Relaxed structures: Pnma LaLuO3(100) on F-43m ScNiSb(110)

1 cell of LaLuO3(100) on 2 of ScNiSb(110), with [001] along [001]; the film is strained by +5.0% and +3.4% in the plane and −3.2% along its normal. The learned potential PET-MAD placed the film on the substrate, for up to three pairs of terminations. DFT then relaxed up to 6 Å on each side of the interface, with the rest of the substrate held and the rest of the film rigid, and the same atoms of each slab alone.

The interface (14 La, 14 Lu, 22 Ni, 42 O, 22 Sb and 22 Sc atoms), relaxed in r2SCAN+rVV10:
136
Lattice="0 6.0657 0 -8.5783 0 0 0 0 56" pbc="T T F"
Sb -4.289 3.015 6.75
Sb 0 3.015 6.75
Sc -4.288 6.031 6.952
Sc 0.001 6.031 6.952
Ni -6.434 4.454 7.052
Ni -2.145 4.454 7.052
Sb -6.434 0.01 9.032
Sb -2.145 0.01 9.032
Ni -4.289 1.508 9.047
Ni 0 1.508 9.047
Sc -6.431 3.027 9.002
Sc -2.142 3.027 9.002
Sc -8.576 0.001 11.167
Sc -4.287 0.001 11.167
Sb -4.29 3.034 11.165
Sb -0.001 3.034 11.165
Ni -6.434 4.547 11.167
Ni -2.145 4.547 11.167
Sb -6.434 0 13.293
Sb -2.145 0 13.293
Ni -4.289 1.516 13.293
Ni 0 1.516 13.293
Sc -6.434 3.033 13.293
Sc -2.145 3.033 13.293
Sc -4.289 0 15.438
Sc 0 0 15.438
Sb -4.289 3.033 15.438
Sb 0 3.033 15.438
Ni -6.434 4.549 15.438
Ni -2.145 4.549 15.438
Sb -6.434 0 17.582
Sb -2.145 0 17.582
Ni -4.289 1.516 17.582
Ni 0 1.516 17.582
Sc -6.434 3.033 17.582
Sc -2.145 3.033 17.582
Sc -4.289 0 19.727
Sc 0 0 19.727
Sb -4.289 3.033 19.727
Sb 0 3.033 19.727
Ni -6.434 4.549 19.727
Ni -2.145 4.549 19.727
Sb -6.434 0 21.871
Sb -2.145 0 21.871
Ni -4.289 1.516 21.871
Ni 0 1.516 21.871
Sc -6.434 3.033 21.871
Sc -2.145 3.033 21.871
Sb -4.288 3.029 24.005
Sb -0.001 3.029 24.005
Ni -6.434 4.55 23.996
Ni -2.145 4.55 24.01
Sc -4.285 6.056 24.019
Sc -0.005 6.056 24.019
Sb -6.434 0.01 26.141
Ni -4.285 1.484 26.112
Ni -0.005 1.484 26.112
Sc -6.434 3.006 26.134
Sc -2.145 3.013 26.14
Sb -2.145 0.021 26.182
Ni -6.434 4.383 28.047
Ni -2.145 4.444 28.134
Sb -4.269 2.96 28.341
Sb -0.021 2.96 28.34
Sc -8.524 5.945 28.328
Sc -4.344 5.946 28.328
O -8.309 5.909 30.265
O -4.561 5.91 30.265
La -2.147 4.93 31.121
Lu -8.529 1.734 31.291
Lu -4.34 1.734 31.293
La -6.434 4.626 31.325
O -6.435 2.317 31.504
O -2.146 1.221 31.554
O -3.862 3.694 32.191
O -0.433 3.692 32.192
O -8.244 0.67 33.08
O -4.626 0.669 33.082
O -6.436 4.226 33.773
La -2.142 1.741 33.93
Lu -8.565 4.802 34.063
Lu -4.305 4.801 34.065
La -6.435 1.728 34.212
O -2.147 5.418 34.259
O -3.749 3.007 35.207
O -0.538 3.009 35.207
O -8.029 6.018 35.796
O -4.862 6.009 35.798
O -6.43 2.461 36.679
La -2.138 4.712 36.719
Lu -8.576 1.759 36.939
Lu -4.286 1.76 36.94
O -2.146 1.063 37.199
La -6.434 4.874 37.156
O -3.71 3.577 38.081
O -0.54 3.572 38.076
O -8.002 0.547 38.682
O -4.833 0.539 38.685
La -2.145 1.846 39.606
O -6.433 4.1 39.56
Lu -8.576 4.794 39.821
Lu -4.286 4.794 39.822
La -6.428 1.677 40.039
O -2.14 5.497 40.084
O -3.739 2.985 40.966
O -0.575 2.978 40.965
O -8.029 6.018 41.564
O -4.862 6.009 41.566
O -6.43 2.461 42.447
La -2.138 4.712 42.487
Lu -8.576 1.759 42.707
Lu -4.286 1.76 42.708
La -6.434 4.874 42.924
O -2.146 1.063 42.967
O -3.71 3.577 43.849
O -0.54 3.572 43.845
O -8.002 0.547 44.45
O -4.833 0.539 44.453
La -2.139 1.835 45.335
O -6.425 4.16 45.471
Lu -4.27 4.829 45.632
Lu -0.002 4.833 45.628
La -6.417 1.618 45.892
O -2.136 5.491 45.92
O -3.803 2.883 46.607
O -0.494 2.906 46.623
O -7.989 0.074 47.358
O -4.864 0.072 47.358
O -6.424 2.378 48.244
Lu -4.171 1.981 48.429
Lu -0.099 1.986 48.43
La -2.126 4.919 48.415
La -6.423 4.672 48.536
O -2.133 1.179 48.698
O -4.112 3.963 49.24
O -0.147 3.966 49.254

The strained slab of Pnma LaLuO3(100) alone (14 La, 14 Lu and 42 O atoms), relaxed in r2SCAN+rVV10:
70
Lattice="0 6.0657 0 -8.5783 0 0 0 0 32" pbc="T T F"
O -8.403 5.655 6.627
O -4.464 5.656 6.617
O -6.436 2.32 7.188
Lu -8.48 1.551 7.428
Lu -4.392 1.55 7.428
La -6.429 4.678 7.431
La -2.149 4.931 7.386
O -2.148 1.19 7.579
O -3.753 3.443 8.49
O -0.551 3.44 8.494
O -8.129 0.646 9.234
O -4.754 0.635 9.226
O -6.438 4.128 9.917
La -2.142 1.908 9.963
Lu -8.561 4.774 10.201
Lu -4.313 4.77 10.205
O -2.15 5.43 10.244
La -6.436 1.719 10.463
O -3.736 3.035 11.413
O -0.555 3.04 11.414
O -8.03 5.994 11.962
O -4.863 5.985 11.963
O -6.431 2.437 12.844
La -2.139 4.689 12.885
Lu -4.287 1.737 13.106
Lu 0.001 1.736 13.104
La -6.435 4.85 13.321
O -2.147 1.04 13.365
O -0.541 3.549 14.242
O -3.711 3.554 14.246
O -8.003 0.523 14.848
O -4.835 0.515 14.851
O -6.434 4.077 15.726
La -2.146 1.823 15.772
Lu -8.577 4.771 15.987
Lu -4.287 4.771 15.988
La -6.429 1.654 16.205
O -2.141 5.474 16.249
O -3.74 2.962 17.132
O -0.576 2.955 17.131
O -8.03 5.994 17.73
O -4.863 5.985 17.732
O -6.431 2.437 18.612
La -2.139 4.689 18.653
Lu -4.287 1.737 18.874
Lu 0.001 1.736 18.873
O -2.147 1.04 19.133
La -6.435 4.85 19.09
O -0.541 3.549 20.01
O -3.711 3.554 20.014
O -8.003 0.523 20.616
O -4.835 0.515 20.619
La -2.14 1.811 21.5
O -6.426 4.137 21.637
Lu -4.271 4.806 21.798
Lu -0.003 4.81 21.793
La -6.418 1.595 22.057
O -2.137 5.468 22.085
O -3.804 2.859 22.773
O -0.495 2.882 22.789
O -4.865 0.048 23.524
O -7.99 0.051 23.523
O -6.425 2.354 24.41
Lu -4.172 1.958 24.595
Lu -0.1 1.962 24.596
La -2.127 4.895 24.58
La -6.424 4.648 24.701
O -2.134 1.156 24.864
O -4.113 3.94 25.406
O -0.148 3.943 25.42
